Relaxed structures: amorphous Nb92Al8 oxide

A learned potential made each cell by melting and quenching, and DFT then relaxed it at 0 K.

A cell of the glass, with its volume free (Al2Nb28O73), relaxed in r2SCAN+rVV10:
103
Lattice="11.7653 0 0 0 11.7653 0 0 0 11.7653" pbc="T T T"
Nb 0.595 2.665 0.109
Al 7.685 2.768 0.242
O 3.608 6.26 0.219
O 8.923 1.657 0.547
Nb 8.294 5.864 0.481
O 11.511 1.198 0.704
Nb 0.242 6.537 0.682
O 3.81 8.837 0.787
O 6.458 6.083 1.071
Nb 9.769 0.185 1.164
O 11.189 10.316 1.229
O 8.205 10.698 1.207
O 4.585 1.791 1.346
O 11.349 3.73 1.554
Nb 4.699 5.964 1.737
O 1.87 2.815 1.819
O 7.005 3.234 1.775
O 10.98 7.735 1.819
O 3.268 11.244 2.063
O 1.137 5.818 2.193
O 8.98 6.057 2.31
Nb 2.929 1.304 2.455
O 5.614 9.965 2.546
O 4.501 4.415 2.637
Nb 3.768 9.488 2.611
O 1.769 9.075 2.659
Nb 11.737 9.387 2.785
Nb 7.425 10.325 2.833
O 6.703 0.608 2.947
Nb 5.932 2.242 2.887
O 7.598 8.322 2.897
O 9.657 0.35 2.982
Nb 0.706 4.079 2.994
O 4.366 7.323 2.998
O 9.607 9.555 3.34
Nb 9.238 7.569 3.431
O 1.633 0.774 3.677
O 4.032 1.887 3.813
O 11.65 10.771 4.115
O 2.358 3.927 4.2
O 11.271 7.915 4.256
O 0.077 2.825 4.397
O 5.967 3.22 4.508
O 3.831 9.256 4.509
O 0.129 5.247 4.55
O 7.843 10.796 4.672
Nb 9.71 11.013 4.841
Nb 4.134 3.77 5
O 2.286 7.052 5.074
O 4.597 5.533 5.199
O 8.808 7.215 5.185
Nb 4.361 7.523 5.209
Nb 0.586 0.777 5.279
O 10.474 0.856 5.546
O 6.145 7.799 5.472
Nb 0.591 7.077 5.638
Nb 0.882 3.979 5.913
O 1.641 2.031 6.297
O 10.173 10.017 6.316
O 4.357 2.517 6.52
O 0.971 11.207 6.461
O 2.676 4.253 6.636
Nb 7.74 7.84 6.799
O 0.575 8.403 6.9
O 0.384 5.609 6.955
O 4.017 7.547 7.103
O 7.496 9.479 7.168
Al 11.71 9.985 7.21
O 11.451 3.295 7.289
Nb 3.028 2.557 7.836
O 6.595 6.787 7.963
O 9.326 7.523 8.04
O 2.265 0.832 8.535
Nb 4.849 6.801 8.634
Nb 11.403 4.409 8.834
O 11.616 10.349 8.903
O 9.656 4.915 8.996
O 1.996 3.861 9.059
O 4.543 5.057 9.092
O 4.276 2.319 9.207
O 11.731 6.213 9.441
O 2.772 6.748 9.62
Nb 9.898 6.862 9.655
O 2.839 9.749 9.862
O 4.959 7.943 10.123
Nb 2.493 11.673 10.142
O 11.438 3.12 10.279
Nb 2.891 4.965 10.404
O 10.584 8.384 10.618
Nb 11.239 10.157 10.701
O 4.209 0.138 10.84
O 8.251 6.977 10.751
Nb 3.185 8.233 10.906
O 9.859 11.26 10.926
O 6.441 2.097 11.003
Nb 4.64 2.027 11.098
O 2.199 1.725 11.222
O 1.106 11.072 11.228
O 4.051 3.829 11.406
O 8.256 4.275 11.404
O 1.31 4.856 11.482
O 1.329 7.827 11.625
O 10.361 5.933 11.723

A cell of the glass, with its volume free (Al3Nb27O72), relaxed in r2SCAN+rVV10:
102
Lattice="11.36 0 0 0 11.36 0 0 0 11.36" pbc="T T T"
O 1.819 0.423 0.143
O 7.084 6.213 0.111
O 7.719 1.713 0.159
O 10.714 9.666 0.22
O 5.292 0.346 0.259
Nb 1.303 9.834 0.307
O 4.729 7.634 0.413
O 3.291 9.88 0.435
Nb 8.923 9.272 0.539
Nb 5.374 5.959 0.6
O 10.589 1.678 0.701
Nb 3.27 3.638 0.824
O 1.315 3.76 0.839
O 1.415 7.94 0.833
Nb 1.089 6.1 0.928
Al 6.028 1.826 1.018
O 3.027 5.674 1.072
Nb 8.903 6.033 1.078
O 6.43 3.539 1.404
Nb 8.895 1.382 1.484
O 4.259 2.175 1.61
Al 4.349 8.956 1.587
O 8.815 10.851 1.642
O 8.541 7.973 1.733
O 10.718 5.963 1.775
O 6.048 9.461 2.018
O 0.853 10.509 2.195
O 6.743 0.955 2.423
O 5.335 5.704 2.527
O 8.553 2.78 2.744
O 8.006 5.592 2.651
O 3.128 3.985 2.854
O 3.609 7.835 2.949
O 3.958 10.219 2.971
Nb 6.923 4.067 3.135
O 1.499 6.072 3.079
Nb 5.894 10.858 3.244
O 2.057 1.463 3.37
Nb 3.487 5.881 3.364
Nb 0.644 0.184 3.679
O 10.626 1.534 3.659
Nb 3.729 2.298 3.889
O 5.409 3.39 3.964
O 10.26 7.599 3.982
O 10.382 4.555 4.077
O 4.789 0.822 4.277
Nb 0.016 6.042 4.343
Nb 3.09 9.22 4.444
O 10.658 10.345 4.54
Nb 9.489 2.847 4.721
O 7.92 3.884 4.829
O 6.841 10.563 4.816
O 1.948 10.635 4.873
O 3.744 5.582 5.082
O 1.891 7.834 5.099
O 8.434 1.333 5.399
O 3.169 2.86 5.548
O 1.209 5.029 5.535
Nb 10.257 8.801 5.487
O 4.432 9.118 5.65
O 11.098 7.007 6.152
Nb 6.964 0.571 6.253
O 10.375 3.087 6.341
O 8.72 9.046 6.436
Nb 2.55 4.335 6.672
O 0.253 9.401 6.85
O 6.311 2.262 6.928
O 5.039 11.316 6.88
O 11.254 0.715 7.104
Nb 1.514 7.569 7.072
O 1.417 3.295 7.647
O 2.466 6.109 7.607
O 2.751 8.902 7.575
Nb 4.515 9.775 7.627
O 7.667 11.138 7.706
O 4.236 4.151 7.78
Nb 11.001 2.393 8.05
O 6.101 8.898 8.12
Nb 5.559 3.058 8.447
Nb 8.012 9.237 8.433
Nb 0.107 10.611 8.356
O 0.308 7.531 8.604
O 8.814 7.596 8.556
O 9.672 5.027 8.661
O 9.334 2.409 8.868
O 9.81 10.185 8.852
O 3.861 10.652 9.235
O 6.972 3.912 9.288
O 0.427 0.991 9.422
Nb 10.307 6.57 9.408
O 4.839 1.722 9.481
Al 8.689 3.875 9.642
O 0.146 3.367 9.807
O 1.219 9.877 9.771
O 7.81 9.446 10.338
O 0.435 5.874 10.6
Nb 3.74 0.448 10.695
O 2.811 2.383 10.718
Nb 0.771 2.176 11.015
O 4.586 4.423 11.012
O 9.567 7.354 10.985
O 9.087 4.571 11.247

A cell of the glass, with its volume free (Al2Nb28O73), relaxed in r2SCAN+rVV10:
103
Lattice="11.9203 0 0 0 11.9203 0 0 0 11.9203" pbc="T T T"
O 0.03 9.899 0.11
O 8.226 0.729 0.254
O 9.896 7.384 0.254
O 3.731 1.544 0.434
O 3.635 4.717 0.538
O 5.685 11.58 0.566
O 3.499 10.188 0.843
Nb 4.594 3.085 0.939
O 2.876 7.266 1.392
O 1.284 0.126 1.5
Nb 6.846 0.657 1.512
O 6.33 2.496 1.473
Nb 0.221 10.748 1.859
O 7.913 6.464 2.137
O 10.309 11.464 2.09
Nb 9.637 7.301 2.163
Nb 3.217 9.094 2.188
O 5.191 8.548 2.343
O 8.096 8.879 2.317
O 1.388 9.259 2.431
O 10.546 8.929 2.555
O 7.73 11.589 2.841
O 4.303 3.523 2.852
O 10.743 5.92 2.854
Nb 6.615 7.629 3.032
Nb 9.163 10.342 3.054
O 5.317 0.58 3.288
O 5.527 6.025 3.251
O 3.467 10.316 3.686
O 0.239 11.175 3.894
Nb 4.519 4.804 4.23
O 9.351 7.283 4.364
O 3.045 5.98 4.497
Nb 4.296 11.732 4.522
O 2.661 1.001 4.709
O 0.411 7.207 4.695
O 11.751 2.054 4.831
Nb 10.838 5.93 4.808
O 6.964 8.161 4.758
O 9.225 10.247 4.888
Nb 0.599 0.347 5.239
O 10.25 4.203 5.21
O 3.312 3.636 5.524
O 5.378 10.418 5.503
O 5.758 4.72 5.614
O 0.507 5.028 5.846
Nb 1.863 6.735 5.776
O 2.856 8.304 5.858
Nb 8.584 7.986 6.02
O 1.899 11.045 6.164
Nb 11.614 3.256 6.347
O 4.518 0.77 6.424
Nb 3.036 2.102 6.382
O 11.096 11.708 6.416
O 8.296 0.688 6.637
O 10.194 6.687 6.575
O 1.237 1.811 6.786
O 7.583 6.694 6.801
O 7.703 9.616 6.878
Nb 9.436 10.983 6.92
Al 6.812 5.127 6.957
O 10.059 9.086 6.996
O 8.009 3.878 7.107
O 0.743 8.094 7.236
Nb 2.153 9.594 7.214
Nb 5.805 9.917 7.241
O 10.268 2.561 7.368
O 2.33 6.032 7.567
Nb 8.327 2.197 7.778
O 3.881 9.841 7.84
O 3.858 2.402 8.138
O 6.171 11.419 8.144
Al 5.133 0.959 8.163
O 0.707 3.715 8.162
Nb 11 7.633 8.169
O 6.327 2.269 8.371
O 5.903 8.298 8.436
O 5.905 5.047 8.479
O 1.158 10.188 8.691
O 9.467 11.278 8.712
O 11.78 6.13 8.868
Nb 1.531 5.095 8.973
O 9.215 7.537 9.075
Nb 4.997 3.672 9.263
O 8.742 1.811 9.557
O 3.34 4.52 9.56
O 4.54 0.585 9.826
O 11.239 8.741 9.817
Nb 5.692 8.337 10.266
Nb 1.108 9.635 10.539
Nb 9.351 0.258 10.616
O 4.932 9.934 10.624
O 2.173 8.198 10.743
Nb 9.361 8.444 10.72
O 2.287 11.174 10.805
O 1.461 5.64 10.906
O 4.613 6.911 10.885
O 10.979 0.599 10.979
O 5.421 3.417 11.046
O 7.404 8.215 10.986
O 9.183 10.24 11.087
Nb 3.99 11.679 11.351
Nb 2.987 6.337 11.735

A cell of the glass, with its volume free (Al3Nb27O72), relaxed in r2SCAN+rVV10:
102
Lattice="11.6302 0 0 0 11.6302 0 0 0 11.6302" pbc="T T T"
Nb 10.066 5.719 0.036
Al 7.708 8.162 0.013
O 9.971 3.678 0.349
Nb 5.273 9.814 0.458
O 9.672 1.084 0.659
O 8.373 6.733 0.813
Nb 8.541 2.769 0.942
O 7.012 9.447 0.99
O 5.114 11.33 1.408
O 1.786 8.11 1.455
O 7.422 0.946 1.725
O 4.458 8.642 1.846
O 7.823 4.324 1.913
O 10.287 5.623 1.944
O 10.277 10.214 2.191
Nb 9.317 0.255 2.276
Nb 8.508 5.93 2.66
O 9.091 2.289 2.898
Nb 3.015 8.106 2.851
Nb 6.198 0.292 3.077
O 3.587 6.307 3.101
O 8.425 7.96 3.082
O 4.766 1.469 3.342
O 8.064 10.674 3.29
O 3.044 3.705 3.475
Nb 9.455 9.298 3.683
O 1.847 1.06 3.763
O 10.859 7.82 3.849
O 10.315 0.507 3.975
O 7.187 5.969 4.098
O 2.875 9.535 4.126
O 5.459 10.475 4.052
O 9.58 5.465 4.348
Al 0.386 0.297 4.422
Nb 3.295 2.055 4.402
Nb 2.641 5.317 4.42
O 7.235 1.201 4.478
O 1.719 7.268 4.483
O 0.393 10.174 4.514
Nb 8.859 2.104 4.842
O 0.738 4.979 4.785
O 10.725 2.908 4.945
Nb 11.183 6.517 5.075
O 4.8 8.105 5.413
O 4.722 2.917 5.622
O 8.161 3.644 5.553
Nb 1.37 9.043 5.643
O 9.307 9.446 5.64
Nb 4.399 10.158 5.606
O 2.131 3.061 5.793
Nb 8.006 5.601 5.767
O 3.675 0.437 5.939
O 3.61 5.47 5.937
O 0.555 1.015 6.017
Nb 0.317 3.204 6.228
O 6.101 5.286 6.266
O 9.523 6.816 6.252
O 0.189 7.738 6.438
O 9.243 1.221 6.59
O 2.93 9.37 6.644
O 7.262 7.42 6.66
Nb 5.397 7.064 6.795
O 5.67 10.323 6.881
O 11.154 4.859 7.04
O 0.668 10.282 7.079
Nb 4.72 3.952 7.154
Nb 9.099 8.581 7.31
Al 3.702 1.103 7.651
Nb 0.607 0.309 7.816
O 11.446 2.338 7.869
O 8.199 5.161 7.87
O 3.581 2.826 8.04
O 7.727 9.483 8.14
O 6.246 3.388 8.216
O 4.51 5.718 8.202
O 5.192 0.628 8.39
Nb 9.466 1.477 8.426
O 5.167 8.046 8.436
O 10.328 9.54 8.378
O 2.285 0.489 8.48
Nb 10.069 5.326 8.571
O 9.962 7.202 8.716
Nb 6.464 10.957 8.654
O 7.914 0.55 8.957
O 9.206 3.22 9.002
O 10.791 0.32 9.124
Nb 7.31 4.163 9.56
O 1.025 7.997 9.577
Nb 4.866 6.791 9.894
O 11.131 5.06 10.042
Nb 10.804 8.775 10.081
O 5.946 5.217 10.278
O 8.678 5.464 10.283
O 5.915 10.415 10.294
O 3.265 6.941 10.754
O 9.059 8.853 10.769
O 7.423 2.922 11.012
O 6.081 7.78 10.978
Nb 1.922 8.522 11.138
O 3.408 9.595 11.077
O 0.372 9.771 11.164
O 11.056 7.245 11.443

A cell of the glass, with its volume free (Al2Nb28O73), relaxed in r2SCAN+rVV10:
103
Lattice="11.5454 0 0 0 11.5454 0 0 0 11.5454" pbc="T T T"
O 9.917 5.822 0.186
O 0.165 1.843 0.367
Nb 0.341 6.043 0.537
O 5.174 7.819 0.545
O 11.272 7.956 0.641
O 3.273 10.133 0.578
Nb 4.426 3.132 0.655
O 5.27 1.394 0.827
Nb 9.919 1.306 0.864
O 9.154 3.135 0.869
O 10.268 10.928 1.076
O 2.642 3.458 1.202
Nb 7.092 7.502 1.162
O 0.037 4.343 1.44
O 1.872 6.527 1.448
O 7.599 5.759 1.489
O 8.581 8.601 1.53
Nb 9.322 4.837 1.636
O 8.137 0.793 1.684
Nb 10.446 9.179 1.74
Nb 1.083 2.587 1.871
Nb 6.375 0.451 2.019
O 2.092 0.894 2.144
O 5.963 10.21 2.051
O 0.875 9.847 2.25
Nb 2.506 10.556 2.19
O 5.132 3.719 2.401
O 10.726 1.775 2.627
O 3.401 8.695 2.786
O 10.293 6.119 2.874
Al 2.663 7.107 2.878
O 6.263 7.752 2.963
O 3.965 6.025 3.304
O 8.531 4.114 3.416
O 10.495 8.735 3.547
Nb 5.192 9.071 3.647
O 3.898 10.887 3.644
O 5.869 1.116 3.659
O 0.999 3.098 3.749
Nb 4.511 4.428 4.024
O 1.301 7.218 4.001
O 3.686 2.602 4.162
Al 11.138 2.216 4.263
Nb 11.08 7.039 4.372
Nb 4.181 0.959 4.708
O 6.344 10.066 4.805
O 6.125 4.333 4.982
O 8.746 11.183 4.993
Nb 8.041 3.894 5.149
O 11.201 0.731 5.205
O 11.405 5.261 5.216
O 8.377 8.073 5.166
O 4.536 8.2 5.22
O 9.791 2.76 5.294
O 2.37 0.575 5.371
O 3.036 4.714 5.379
O 7.502 1.943 5.619
Nb 7.892 9.559 5.879
O 8.501 5.479 5.996
Nb 9.341 0.976 6.068
Nb 1.328 4.485 6.057
O 11.003 7.877 6.139
O 5.034 1.135 6.37
O 0.929 2.713 6.537
Nb 1.1 0.761 6.719
O 0.922 10.321 6.892
O 5.833 6.589 6.959
Nb 4.672 8.229 7.117
O 9.495 9.97 7.16
O 4.274 10.167 7.154
Nb 6.556 2.046 7.39
O 7.652 3.644 7.407
O 6.735 9.183 7.408
O 3.009 7.617 7.532
Nb 11.226 9.129 7.519
O 10.713 0.862 7.616
O 1.363 5.408 7.621
Nb 7.362 5.801 7.638
O 8.236 0.83 7.727
O 5.172 3.269 7.902
O 2.452 0.939 8.046
Nb 4.147 0.066 8.331
O 8.192 7.227 8.384
O 0.447 7.845 8.702
O 5.836 0.853 8.771
Nb 1.95 6.746 9.03
O 3.536 5.48 9.128
O 5.148 8.17 9.116
Nb 9.614 11.432 9.051
O 6.561 5.131 9.226
O 11.015 10.28 9.242
Nb 7.058 8.766 9.421
Nb 4.844 4.306 9.496
O 8.314 10.156 9.544
O 3.734 10.613 9.734
O 4.025 2.747 10.337
O 2.836 7.882 10.276
O 1.035 5.707 10.411
O 9.52 1.039 10.503
O 6.038 9.83 10.65
O 7.462 7.571 10.835
Nb 4.298 8.976 10.916
O 5.277 4.588 11.434
